Relaxed point defects in SbPAl2 (I-42d)

Each is one defect in a periodic cell, named by the atoms that it adds and removes. Nearby atoms may have rearranged, and its site needn't be the most stable one. Unless it was free, the lattice is the bulk crystal's, which may come from another functional.

One interstitial H atom (Al24HP12Sb12, charge +1), loosely relaxed in r2SCAN:
49
Lattice="2.9146 -8.7437 -5.7846 2.9146 8.7437 -5.7846 8.7437 -2.9146 5.7846" pbc="T T T"
Sb 5.86 -2.882 -8.708
Al 4.38 -4.569 -7.245
Al 7.308 -1.214 -7.221
Al 4.393 1.231 -7.229
P 5.837 -5.822 -5.81
Sb 2.932 -2.896 -5.803
Sb 8.753 -2.916 -5.798
P 5.843 0.006 -5.785
Sb 2.928 2.914 -5.798
Sb 3.128 8.505 -5.571
Al 4.616 4.358 -4.355
Al 4.711 -7.251 -4.262
Al 7.068 -4.364 -4.349
Al 12.789 -4.403 -4.311
Al 10.417 -1.46 -4.341
Al 4.606 -1.447 -4.342
Al 7.079 1.462 -4.341
P 5.902 -8.761 -2.859
Sb 2.953 -5.842 -2.885
Sb 8.751 -5.823 -2.902
P 5.842 -2.909 -2.909
P 11.651 -2.897 -2.888
Sb 2.911 0.008 -2.896
Sb 8.753 0.003 -2.895
P 5.837 2.913 -2.903
Al 10.077 -9.804 -1.622
Al 10.199 -4.141 -1.454
Al 1.575 -1.781 -1.483
Al 7.296 -1.683 -1.459
Al 4.38 1.684 -1.46
Al 10.228 1.674 -1.465
Al 7.278 4.148 -1.454
Al 7.336 -7.508 -1.42
Al 4.44 -4.17 -1.45
P 8.785 -8.751 0.03
Sb 5.873 -5.843 0.009
P 2.993 -2.961 0.012
P 8.75 -2.913 -0.014
Sb 5.831 -0.002 -0.024
P 8.748 2.911 -0.043
Al 10.041 -7.284 1.448
Al 7.566 -4.385 1.437
Al 4.197 -1.467 1.449
Al 9.984 -1.459 1.418
Al 7.494 1.484 1.396
P 8.769 0.056 2.826
P 8.786 -5.846 2.885
Sb 5.874 -2.952 2.895
H 8.53 -1.881 4.877

One interstitial H atom (Al24HP12Sb12, charge -1), loosely relaxed in r2SCAN:
49
Lattice="2.9146 -8.7437 -5.7846 2.9146 8.7437 -5.7846 8.7437 -2.9146 5.7846" pbc="T T T"
Sb 5.83 -2.93 -8.685
Sb 5.827 2.915 -8.676
Al 7.268 -1.215 -7.256
Al 4.373 -4.603 -7.211
Al 4.349 1.239 -7.242
P 5.821 -5.8 -5.754
Sb 2.937 -2.89 -5.769
Sb 8.708 -2.841 -5.772
P 5.805 -0.004 -5.815
Sb 2.915 8.737 -5.785
Al 7.076 1.446 -4.414
Al 4.569 4.375 -4.41
Al 4.599 -7.283 -4.346
Al 12.887 -4.384 -4.341
Al 7.055 -4.334 -4.329
Al 4.579 -1.403 -4.285
Al 10.42 -1.43 -4.337
P 5.832 2.912 -3.066
P 5.835 -8.743 -2.906
Sb 8.756 -5.824 -2.913
P 5.828 -2.894 -2.873
P 11.642 -2.918 -2.905
Sb 8.731 0.02 -2.896
Sb 3.017 0.12 -2.775
Sb 8.653 5.706 -2.759
Al 10.168 -10.022 -1.461
Al 7.304 -7.505 -1.464
Al 1.5 -1.632 -1.479
Al 10.196 1.707 -1.464
Al 10.196 -4.154 -1.432
Al 4.373 -4.14 -1.444
Al 7.316 -1.698 -1.424
Al 4.658 1.897 -1.243
Al 7.007 3.912 -1.248
H 5.83 2.908 -0.355
P 8.753 -8.736 -0.005
Sb 5.856 -5.824 -0.026
P 2.911 -2.904 -0.017
P 8.759 -2.926 0.037
Sb 11.617 -0.003 -0.034
P 8.757 2.873 0.026
Sb 5.854 -0.096 0.052
Al 9.986 -7.27 1.438
Al 7.475 -4.347 1.492
Al 4.167 -1.529 1.503
Al 10.014 -1.478 1.498
Al 7.526 1.411 1.456
P 8.764 -5.811 2.889
P 8.745 -0.026 2.927

One interstitial H atom (Al24HP12Sb12, atomic moments summing to 0.5 μB), loosely relaxed in r2SCAN:
49
Lattice="2.9146 -8.7437 -5.7846 2.9146 8.7437 -5.7846 8.7437 -2.9146 5.7846" pbc="T T T"
Sb 5.834 -2.933 -8.692
Al 7.262 -1.211 -7.272
Al 4.371 -4.587 -7.214
Al 4.362 1.232 -7.243
P 5.821 -5.79 -5.765
Sb 2.941 -2.888 -5.762
Sb 8.727 -2.821 -5.774
P 5.812 -0.013 -5.815
Al 4.584 -7.265 -4.354
Al 7.079 1.433 -4.416
Al 4.567 4.373 -4.411
Al 12.895 -4.372 -4.334
Al 7.064 -4.345 -4.335
Al 4.6 -1.418 -4.293
Al 10.447 -1.428 -4.324
P 5.828 2.899 -3.067
P 5.818 -8.716 -2.91
Sb 2.907 -5.821 -2.894
Sb 8.764 -5.818 -2.919
P 5.843 -2.9 -2.878
P 11.644 -2.92 -2.894
Sb 8.72 0.004 -2.886
Sb 3.028 0.089 -2.78
Sb 8.64 5.785 -2.797
Al 7.302 -7.496 -1.47
Al 4.374 -4.142 -1.455
Al 1.484 -1.633 -1.477
Al 10.216 1.683 -1.462
Al 10.173 -9.987 -1.437
Al 10.198 -4.154 -1.418
Al 7.322 -1.726 -1.414
Al 4.616 1.882 -1.272
Al 7.002 3.868 -1.243
H 5.832 2.889 -0.331
P 8.743 -8.716 0.002
Sb 5.847 -5.824 -0.029
P 2.898 -2.91 -0.033
Sb 11.628 -0.023 -0.026
P 8.781 2.879 0.013
P 8.755 -2.932 0.07
Sb 5.872 -0.108 0.073
Al 9.987 -7.26 1.44
Al 7.47 -4.38 1.496
Al 4.084 -1.503 1.481
Al 10.02 -1.473 1.514
Al 7.546 1.429 1.458
P 8.76 -5.815 2.895
P 8.749 -0.021 2.931
Sb 8.738 -2.914 5.779
